Relaxed structures from a DFT study of B on C's site at the Si core of the Frank partial of vacancy type in SiC (P63mc)

They can include metastable forms and reference structures, such as a clean host or a free molecule. Learned potentials proposed many of the starting structures, and made any amorphous part.

The defect in the dipole's cell (BC359Si360, charge +1), relaxed in r2SCAN:
720
Lattice="15.9459 -19.0004 0.0069 16.0182 19.0004 0.1043 0 0 12.3107" pbc="T T T"
Si 19.472 -8.426 0.048
C 14.188 -6.494 0.049
C 21.256 -8.977 0.054
Si 24.796 -8.014 0.067
C 19.479 -6.537 0.07
Si 15.972 -5.933 0.065
Si 21.23 -5.848 0.071
C 16.016 -4.061 0.1
C 21.243 -3.981 0.093
C 10.702 -3.713 0.065
Si 17.775 -3.439 0.104
Si 12.538 -3.339 0.1
C 17.845 -1.565 0.138
Si 21.235 -0.923 0.09
C 8.987 2.873 0.117
C 19.474 3.42 0.142
Si 21.242 3.96 0.132
Si 16.02 4.061 0.145
C 10.687 5.617 0.114
Si 7.121 5.759 0.065
C 21.276 5.822 0.105
C 16.006 5.934 0.118
Si 12.454 6.387 0.115
Si 17.767 6.57 0.11
C 7.13 7.67 0.064
C 12.465 8.269 0.094
C 17.768 8.462 0.088
Si 10.658 8.7 0.085
Si 15.992 9.081 0.088
C 10.66 10.59 0.067
C 12.679 -1.512 0.181
Si 10.97 -0.867 0.231
Si 16.106 -0.934 0.152
C 16.104 0.932 0.182
C 21.151 0.9 0.206
Si 14.37 1.554 0.201
Si 19.457 1.555 0.177
C 14.283 3.415 0.157
Si 10.729 3.756 0.151
C 11.034 0.922 0.289
Si 9.215 1.029 0.395
Si 6.361 0.229 1.222
C 4.502 -0.358 1.345
C 7.996 -3.324 1.406
C 2.637 -2.904 1.446
Si 4.465 -2.308 1.418
B 25.404 0.146 1.39
Si 0.818 0.327 1.428
C 16.802 -16.75 1.471
C 18.628 -14.195 1.52
C 13.244 -14.047 1.504
Si 15.043 -13.489 1.515
Si 20.414 -13.51 1.547
C 15.044 -11.573 1.543
C 9.728 -11.13 1.519
Si 13.285 -10.835 1.536
C 7.944 -8.406 1.502
Si 11.51 -8.159 1.538
C 6.165 -5.685 1.476
Si 7.969 -5.232 1.462
C 30.929 -0.302 1.544
Si 27.343 0.483 1.518
C 6.355 2.291 1.479
Si 2.681 2.882 1.47
C 20.406 -11.577 1.573
Si 18.611 -10.99 1.561
C 18.599 -9.089 1.58
C 13.263 -8.942 1.555
C 23.927 -8.722 1.6
Si 16.827 -8.457 1.575
Si 22.124 -8.276 1.595
C 16.838 -6.568 1.601
C 22.131 -6.39 1.608
C 11.513 -6.276 1.555
Si 18.601 -5.934 1.611
Si 13.331 -5.837 1.589
Si 23.879 -5.64 1.6
C 18.63 -4.062 1.638
C 13.387 -3.987 1.634
C 23.88 -3.759 1.6
Si 15.167 -3.42 1.645
Si 20.373 -3.4 1.639
Si 9.812 -3.014 1.607
Si 25.539 -2.891 1.586
C 29.128 -2.919 1.572
Si 23.646 -0.595 1.582
C 27.405 2.495 1.572
Si 29.222 3.022 1.58
Si 8.038 3.317 1.63
Si 23.879 3.723 1.573
C 8.032 5.231 1.616
C 23.934 5.582 1.598
Si 25.751 5.969 1.6
Si 9.777 6.112 1.644
Si 20.415 6.491 1.639
C 9.797 8 1.626
Si 7.983 8.392 1.604
C 15.12 8.43 1.631
C 20.419 8.374 1.62
Si 23.995 8.703 1.61
Si 13.328 8.954 1.629
Si 18.657 9.071 1.623
C 13.318 10.858 1.608
C 18.645 10.97 1.605
Si 11.512 11.321 1.602
Si 22.203 11.404 1.602
Si 16.863 11.633 1.604
C 11.496 13.251 1.591
C 16.848 13.555 1.585
Si 13.232 14.104 1.584
Si 18.646 14.17 1.577
Si 14.998 16.76 1.559
C 15.259 -1.554 1.691
C 20.45 -1.539 1.677
Si 13.533 -0.914 1.718
Si 18.69 -0.936 1.685
C 18.667 0.928 1.735
Si 22.063 1.409 1.745
Si 16.931 1.564 1.723
C 11.672 3.329 1.701
C 22.102 3.276 1.664
C 16.883 3.441 1.688
Si 13.402 3.998 1.692
Si 18.629 4.055 1.68
C 13.367 5.851 1.659
C 18.637 5.928 1.652
Si 15.121 6.543 1.654
C 9.942 -1.179 1.798
C 13.554 0.929 1.75
Si 11.816 1.512 1.803
C 8.759 -0.068 2.045
C 7.282 -0.562 2.611
Si 7.181 -2.515 2.9
Si 3.581 0.307 2.918
C 14.072 -16.692 3.014
Si 15.899 -16.094 3.018
C 15.926 -14.171 3.049
Si 12.388 -13.317 3.046
Si 8.845 -7.863 3.04
C 8.829 -5.962 3.018
Si 5.316 -4.954 3.007
C 5.349 -3.009 2.968
C 1.738 -0.324 2.958
Si 24.816 1.168 2.988
C 3.599 2.241 3
Si 5.413 2.913 3.026
Si 17.724 -13.551 3.063
C 17.722 -11.632 3.092
C 12.379 -11.404 3.071
Si 15.945 -10.97 3.087
Si 21.268 -10.871 3.119
Si 10.634 -10.588 3.06
C 15.935 -9.076 3.107
C 21.256 -8.976 3.125
C 10.597 -8.695 3.07
Si 14.175 -8.373 3.1
Si 19.473 -8.426 3.124
Si 24.796 -8.014 3.137
C 14.189 -6.494 3.125
C 19.48 -6.537 3.145
C 24.797 -6.128 3.133
Si 15.973 -5.932 3.143
Si 10.655 -5.579 3.094
Si 26.514 -5.236 3.129
C 10.702 -3.713 3.142
Si 22.977 -3.274 3.15
C 26.486 -3.24 3.122
Si 28.207 -2.301 3.115
C 28.167 -0.272 3.092
Si 30.027 0.359 3.097
C 24.686 2.99 3.103
Si 26.586 3.291 3.118
C 5.39 4.88 3.079
C 26.596 5.208 3.14
Si 7.121 5.759 3.142
Si 23.078 6.297 3.138
C 7.13 7.671 3.14
C 23.079 8.175 3.146
C 10.66 10.59 3.142
C 21.306 10.833 3.142
C 15.976 10.985 3.146
Si 14.179 11.562 3.143
Si 19.542 11.579 3.141
C 14.154 13.504 3.125
C 19.532 13.5 3.12
Si 15.94 14.189 3.12
C 15.918 16.119 3.101
Si 17.744 16.751 3.087
Si 21.232 -5.849 3.152
C 16.017 -4.061 3.178
C 21.249 -3.982 3.167
Si 17.776 -3.438 3.184
Si 12.538 -3.339 3.177
C 17.847 -1.565 3.223
C 23.066 -1.402 3.174
Si 16.107 -0.935 3.232
C 8.987 2.873 3.195
C 14.284 3.415 3.235
C 19.487 3.417 3.22
Si 10.729 3.756 3.228
Si 21.253 3.949 3.206
Si 16.022 4.061 3.224
C 10.687 5.617 3.191
C 21.281 5.815 3.172
C 16.006 5.934 3.196
Si 12.454 6.387 3.193
Si 17.767 6.57 3.188
C 12.465 8.269 3.172
C 17.768 8.461 3.165
Si 10.658 8.7 3.163
Si 21.324 8.941 3.153
Si 15.992 9.081 3.166
C 12.678 -1.512 3.259
Si 10.97 -0.867 3.308
Si 21.275 -0.921 3.257
C 16.106 0.931 3.263
C 21.269 0.912 3.344
Si 14.372 1.554 3.279
Si 19.521 1.553 3.279
C 11.034 0.922 3.367
Si 9.215 1.029 3.472
Si 6.361 0.229 4.3
C 4.501 -0.358 4.423
Si 7.969 -5.233 4.54
C 7.996 -3.325 4.484
C 2.637 -2.905 4.524
Si 4.464 -2.308 4.496
Si 0.821 0.325 4.512
Si 2.68 2.882 4.549
C 16.802 -16.751 4.551
C 18.628 -14.195 4.598
C 13.243 -14.046 4.582
Si 15.043 -13.489 4.592
Si 20.415 -13.51 4.624
C 15.044 -11.573 4.619
C 20.407 -11.577 4.649
C 9.731 -11.121 4.597
Si 18.611 -10.991 4.638
Si 13.286 -10.833 4.614
C 13.263 -8.941 4.63
C 7.944 -8.404 4.578
Si 11.51 -8.158 4.615
C 11.513 -6.275 4.632
C 6.165 -5.684 4.554
C 30.937 -0.305 4.634
C 25.364 0.403 4.558
Si 27.283 0.506 4.615
C 6.354 2.291 4.557
Si 14.998 16.757 4.641
C 18.599 -9.091 4.656
C 23.927 -8.725 4.675
Si 16.827 -8.457 4.653
Si 22.117 -8.292 4.672
C 16.838 -6.568 4.678
C 22.116 -6.422 4.685
Si 18.602 -5.937 4.688
Si 13.331 -5.838 4.666
Si 23.858 -5.693 4.682
C 18.633 -4.064 4.715
C 13.386 -3.988 4.712
C 23.836 -3.872 4.677
Si 15.167 -3.42 4.722
Si 20.377 -3.405 4.72
Si 9.812 -3.014 4.685
Si 25.484 -2.953 4.683
C 29.128 -2.928 4.655
Si 24.204 -1.099 4.652
C 27.394 2.501 4.656
Si 29.217 3.022 4.662
Si 8.038 3.317 4.707
Si 23.877 3.765 4.674
C 8.032 5.231 4.693
C 23.939 5.611 4.665
C 13.368 5.85 4.736
C 18.64 5.926 4.728
Si 25.756 5.982 4.686
Si 9.777 6.111 4.721
Si 15.122 6.542 4.731
Si 20.417 6.49 4.712
C 9.798 7.999 4.704
Si 7.984 8.391 4.681
C 15.121 8.43 4.709
C 20.421 8.374 4.694
Si 23.995 8.706 4.685
Si 13.328 8.953 4.707
Si 18.658 9.07 4.699
C 13.317 10.858 4.685
C 18.645 10.97 4.683
Si 11.51 11.32 4.676
Si 22.203 11.404 4.679
Si 16.863 11.632 4.681
C 11.494 13.253 4.661
C 16.847 13.555 4.663
Si 13.23 14.1 4.662
Si 18.646 14.17 4.655
C 15.257 -1.555 4.769
C 20.44 -1.547 4.777
Si 13.532 -0.914 4.796
Si 18.69 -0.937 4.771
C 13.553 0.929 4.827
C 18.681 0.927 4.81
Si 16.941 1.564 4.797
C 11.672 3.329 4.779
C 22.095 3.336 4.759
C 16.888 3.44 4.764
Si 13.402 3.997 4.769
Si 18.635 4.053 4.758
C 9.941 -1.179 4.875
Si 11.816 1.512 4.88
Si 22.172 1.494 4.929
C 8.757 -0.068 5.122
C 7.281 -0.562 5.689
C 5.349 -3.009 6.046
Si 7.181 -2.515 5.978
C 1.74 -0.325 6.038
Si 3.582 0.306 5.997
Si 24.505 1.259 5.969
C 14.062 -16.695 6.092
Si 15.894 -16.096 6.096
C 15.923 -14.173 6.126
Si 17.723 -13.553 6.14
Si 12.39 -13.306 6.125
C 12.386 -11.395 6.149
Si 10.638 -10.582 6.139
C 10.598 -8.691 6.147
Si 8.845 -7.862 6.117
C 8.829 -5.962 6.096
Si 5.315 -4.954 6.085
C 3.598 2.24 6.079
Si 5.413 2.913 6.104
C 17.722 -11.634 6.17
Si 15.945 -10.971 6.164
Si 21.268 -10.876 6.198
C 15.934 -9.076 6.185
C 21.254 -8.986 6.205
Si 14.175 -8.373 6.177
Si 19.472 -8.43 6.202
Si 24.799 -8.024 6.218
C 14.188 -6.494 6.203
C 19.477 -6.542 6.224
C 24.8 -6.149 6.216
Si 15.973 -5.933 6.22
Si 21.23 -5.861 6.229
Si 10.655 -5.579 6.171
Si 26.52 -5.246 6.216
C 21.244 -3.994 6.247
C 10.701 -3.714 6.22
Si 22.979 -3.31 6.222
C 26.493 -3.311 6.209
Si 28.179 -2.329 6.191
C 23.137 -1.412 6.207
C 28.114 -0.278 6.157
Si 30.004 0.354 6.171
C 24.71 3.077 6.188
Si 26.56 3.313 6.202
C 5.39 4.88 6.157
C 26.609 5.231 6.218
Si 7.122 5.758 6.22
Si 23.077 6.31 6.218
C 7.131 7.669 6.218
C 23.08 8.185 6.223
C 12.468 8.266 6.249
C 17.769 8.461 6.242
Si 10.661 8.697 6.24
Si 21.324 8.943 6.23
Si 15.993 9.081 6.243
C 10.665 10.584 6.219
C 21.305 10.834 6.22
C 15.976 10.984 6.224
Si 14.178 11.559 6.221
Si 19.542 11.58 6.218
C 14.152 13.5 6.204
C 19.532 13.5 6.198
Si 15.938 14.187 6.199
C 15.917 16.116 6.181
Si 17.743 16.749 6.166
C 16.017 -4.063 6.255
Si 17.776 -3.44 6.26
Si 12.537 -3.339 6.255
C 17.842 -1.567 6.3
C 12.675 -1.513 6.335
Si 16.105 -0.935 6.31
Si 21.332 -0.915 6.304
C 16.109 0.931 6.336
C 8.986 2.873 6.272
C 14.285 3.415 6.311
C 19.488 3.417 6.3
Si 10.728 3.756 6.305
Si 21.246 3.976 6.293
Si 16.024 4.06 6.3
C 10.687 5.617 6.268
C 21.278 5.835 6.255
C 16.007 5.934 6.273
Si 12.455 6.386 6.27
Si 17.769 6.569 6.264
Si 10.968 -0.867 6.385
C 11.032 0.922 6.443
C 21.267 0.912 6.428
Si 19.526 1.549 6.357
Si 14.373 1.554 6.354
Si 9.214 1.029 6.549
Si 6.361 0.229 7.378
C 4.503 -0.358 7.501
C 25.275 0.445 7.533
C 16.798 -16.753 7.628
C 6.164 -5.684 7.632
Si 7.969 -5.233 7.617
C 7.996 -3.325 7.562
C 2.637 -2.906 7.602
Si 4.465 -2.309 7.574
Si 0.813 0.324 7.587
C 6.355 2.291 7.634
Si 2.678 2.881 7.626
C 18.626 -14.196 7.676
C 13.241 -14.045 7.659
Si 15.04 -13.491 7.67
Si 20.414 -13.511 7.703
C 15.045 -11.574 7.698
C 20.406 -11.58 7.729
C 9.733 -11.114 7.675
Si 18.611 -10.993 7.716
Si 13.288 -10.83 7.692
C 18.598 -9.093 7.735
C 13.264 -8.939 7.709
Si 16.827 -8.458 7.731
C 7.944 -8.402 7.657
Si 11.51 -8.157 7.694
C 11.513 -6.275 7.71
Si 13.331 -5.838 7.744
C 29.12 -2.931 7.732
Si 24.211 -1.099 7.714
C 30.92 -0.308 7.706
Si 27.21 0.523 7.659
C 27.38 2.509 7.729
Si 29.204 3.021 7.738
Si 23.88 3.79 7.743
C 23.937 5.632 7.748
C 11.496 13.234 7.748
C 16.847 13.554 7.74
Si 13.225 14.095 7.741
Si 18.645 14.169 7.732
Si 14.989 16.754 7.717
C 23.927 -8.73 7.757
Si 22.118 -8.297 7.75
C 16.837 -6.569 7.756
C 22.116 -6.428 7.764
Si 18.601 -5.937 7.766
Si 23.861 -5.7 7.758
C 18.632 -4.065 7.792
C 13.385 -3.988 7.789
C 23.837 -3.88 7.758
Si 15.165 -3.421 7.799
Si 20.378 -3.406 7.792
Si 9.812 -3.014 7.763
Si 25.49 -2.962 7.754
C 15.251 -1.556 7.842
C 20.463 -1.547 7.826
Si 18.702 -0.939 7.836
Si 8.038 3.317 7.785
C 22.093 3.348 7.835
C 16.887 3.44 7.842
Si 13.401 3.997 7.845
Si 18.633 4.054 7.835
C 8.032 5.231 7.771
C 13.368 5.85 7.813
C 18.639 5.928 7.807
Si 25.759 5.99 7.761
Si 9.778 6.11 7.799
Si 15.122 6.542 7.808
Si 20.415 6.499 7.793
C 9.8 7.998 7.782
Si 7.985 8.388 7.76
C 15.123 8.429 7.786
C 20.42 8.38 7.774
Si 23.996 8.708 7.765
Si 13.33 8.951 7.784
Si 18.657 9.073 7.778
C 13.32 10.853 7.763
C 18.644 10.971 7.761
Si 11.512 11.314 7.758
Si 22.203 11.404 7.757
Si 16.862 11.632 7.759
Si 13.528 -0.914 7.871
C 13.55 0.929 7.901
C 18.677 0.925 7.883
Si 16.939 1.563 7.872
C 11.672 3.329 7.856
C 9.942 -1.179 7.954
Si 11.814 1.513 7.956
Si 22.158 1.504 8.01
C 8.758 -0.068 8.2
C 7.282 -0.562 8.767
Si 24.488 1.263 8.997
C 5.349 -3.009 9.123
Si 7.181 -2.515 9.056
C 1.74 -0.326 9.111
Si 3.582 0.306 9.073
C 14.057 -16.696 9.166
Si 15.89 -16.098 9.172
C 15.922 -14.174 9.204
Si 17.722 -13.553 9.218
Si 12.388 -13.307 9.202
C 17.721 -11.634 9.249
C 12.385 -11.395 9.226
Si 15.945 -10.971 9.242
Si 10.638 -10.582 9.218
C 10.598 -8.691 9.227
Si 8.845 -7.862 9.197
C 8.829 -5.962 9.175
Si 10.655 -5.579 9.249
Si 5.316 -4.955 9.163
C 28.08 -0.274 9.213
Si 29.987 0.355 9.238
C 3.598 2.24 9.155
Si 5.413 2.913 9.182
C 5.39 4.88 9.235
Si 17.743 16.749 9.242
Si 21.267 -10.876 9.277
C 15.934 -9.077 9.263
C 21.253 -8.985 9.285
Si 14.174 -8.372 9.256
Si 19.471 -8.431 9.28
Si 24.798 -8.022 9.299
C 14.188 -6.494 9.281
C 19.476 -6.543 9.302
C 24.797 -6.146 9.301
Si 15.972 -5.934 9.298
Si 21.228 -5.862 9.304
Si 26.519 -5.246 9.293
C 16.015 -4.063 9.332
C 21.241 -3.997 9.322
C 10.701 -3.714 9.298
Si 17.773 -3.441 9.334
Si 12.538 -3.339 9.333
Si 22.974 -3.309 9.293
C 26.489 -3.313 9.292
Si 28.17 -2.324 9.263
C 23.125 -1.415 9.27
C 8.987 2.873 9.35
C 24.703 3.077 9.257
Si 26.553 3.312 9.276
C 26.607 5.231 9.295
C 10.688 5.617 9.346
Si 7.122 5.758 9.298
C 21.277 5.837 9.336
Si 23.077 6.31 9.301
Si 12.455 6.385 9.348
Si 17.768 6.571 9.342
C 7.131 7.669 9.297
C 23.08 8.185 9.304
C 12.467 8.266 9.327
C 17.769 8.462 9.321
Si 10.661 8.697 9.319
Si 21.324 8.943 9.311
Si 15.992 9.081 9.321
C 10.664 10.585 9.3
C 21.306 10.834 9.299
C 15.976 10.984 9.302
Si 14.178 11.559 9.298
Si 19.542 11.58 9.296
C 14.152 13.5 9.282
C 19.532 13.5 9.276
Si 15.938 14.187 9.276
C 15.917 16.115 9.255
C 17.835 -1.568 9.361
C 12.677 -1.512 9.414
Si 16.1 -0.935 9.379
Si 21.323 -0.919 9.364
C 16.097 0.93 9.406
Si 19.51 1.549 9.431
Si 14.366 1.554 9.428
C 14.282 3.415 9.388
C 19.484 3.418 9.378
Si 10.728 3.756 9.383
Si 21.244 3.979 9.368
Si 16.02 4.061 9.376
C 16.006 5.934 9.35
Si 10.969 -0.867 9.464
C 11.034 0.922 9.522
C 21.248 0.908 9.499
Si 9.215 1.029 9.628
Si 6.361 0.229 10.455
C 7.996 -3.324 10.639
C 4.502 -0.358 10.578
C 25.261 0.44 10.563
C 16.8 -16.752 10.703
C 13.24 -14.048 10.736
Si 15.039 -13.491 10.748
C 7.944 -8.404 10.736
C 6.165 -5.684 10.71
Si 7.969 -5.232 10.696
C 2.637 -2.905 10.679
Si 4.465 -2.309 10.651
Si 0.817 0.325 10.658
Si 27.206 0.524 10.727
C 6.355 2.291 10.712
Si 2.679 2.882 10.702
C 18.627 -14.196 10.753
Si 20.414 -13.51 10.781
C 15.044 -11.574 10.776
C 20.406 -11.577 10.808
C 9.732 -11.121 10.752
Si 18.611 -10.992 10.795
Si 13.286 -10.832 10.77
C 18.598 -9.091 10.814
C 13.263 -8.94 10.788
C 23.926 -8.725 10.837
Si 16.826 -8.458 10.809
Si 22.117 -8.291 10.828
Si 11.51 -8.158 10.772
C 16.836 -6.57 10.834
C 22.115 -6.421 10.843
C 11.513 -6.275 10.789
Si 18.599 -5.939 10.843
Si 13.331 -5.838 10.823
Si 23.856 -5.686 10.836
C 23.829 -3.861 10.843
Si 9.812 -3.014 10.84
Si 25.478 -2.944 10.822
C 29.125 -2.926 10.803
Si 24.188 -1.09 10.778
C 30.93 -0.306 10.77
C 27.379 2.502 10.803
Si 29.204 3.019 10.813
Si 23.881 3.763 10.821
C 8.032 5.231 10.85
C 23.938 5.612 10.831
Si 25.758 5.98 10.839
Si 7.984 8.391 10.839
Si 23.996 8.704 10.845
C 13.318 10.857 10.842
C 18.645 10.97 10.839
Si 11.51 11.32 10.839
Si 22.203 11.404 10.835
Si 16.863 11.632 10.837
C 11.495 13.25 10.832
C 16.847 13.554 10.818
Si 13.229 14.101 10.817
Si 18.646 14.17 10.81
Si 14.994 16.757 10.789
C 18.627 -4.068 10.869
C 13.386 -3.987 10.867
Si 15.167 -3.42 10.877
Si 20.37 -3.411 10.862
C 15.258 -1.554 10.921
C 20.419 -1.557 10.87
Si 18.674 -0.938 10.899
C 18.641 0.925 10.944
Si 16.918 1.565 10.941
Si 8.039 3.317 10.863
C 11.672 3.329 10.934
C 22.09 3.338 10.909
C 16.88 3.442 10.918
Si 13.401 3.997 10.924
Si 18.627 4.057 10.91
C 13.368 5.85 10.892
C 18.637 5.93 10.884
Si 9.777 6.111 10.877
Si 15.122 6.542 10.886
Si 20.414 6.494 10.874
C 9.798 7.999 10.86
C 15.121 8.43 10.864
C 20.42 8.377 10.854
Si 13.328 8.953 10.862
Si 18.657 9.072 10.856
C 9.942 -1.179 11.032
Si 13.532 -0.914 10.95
C 13.553 0.929 10.981
Si 11.816 1.512 11.035
Si 22.12 1.494 11.072
C 8.759 -0.068 11.278
C 7.282 -0.562 11.845
Si 7.181 -2.515 12.133
Si 24.451 1.204 12.052
C 14.067 -16.693 12.24
Si 15.896 -16.094 12.248
Si 5.316 -4.954 12.241
C 5.349 -3.009 12.201
C 1.738 -0.324 12.188
Si 3.581 0.307 12.15
C 3.598 2.241 12.233
C 15.924 -14.171 12.281
Si 17.723 -13.552 12.296
Si 12.385 -13.314 12.279
C 17.721 -11.633 12.326
C 12.382 -11.401 12.304
Si 15.945 -10.971 12.32
Si 10.636 -10.588 12.295
C 15.934 -9.076 12.341
C 10.597 -8.695 12.305
Si 14.174 -8.373 12.334
Si 8.845 -7.863 12.274
C 8.829 -5.962 12.252
Si 10.656 -5.579 12.327
Si 28.201 -2.3 12.333
C 23.036 -1.387 12.319
C 28.147 -0.27 12.266
Si 30.016 0.36 12.303
Si 5.413 2.913 12.259
C 24.711 3.022 12.346
C 5.39 4.88 12.312
C 15.918 16.118 12.332
Si 17.743 16.751 12.319
Si 21.268 -10.871 12.355
C 24.797 -6.128 12.378
Si 26.515 -5.238 12.375
Si 22.966 -3.263 12.373
C 26.487 -3.249 12.367
Si 26.559 3.285 12.354
C 26.604 5.212 12.374
Si 23.077 6.295 12.379
C 23.079 8.174 12.383
Si 21.324 8.94 12.389
C 21.306 10.832 12.376
C 15.976 10.985 12.38
Si 14.179 11.562 12.376
Si 19.542 11.579 12.374
C 14.154 13.504 12.359
C 19.532 13.5 12.353
Si 15.94 14.189 12.353
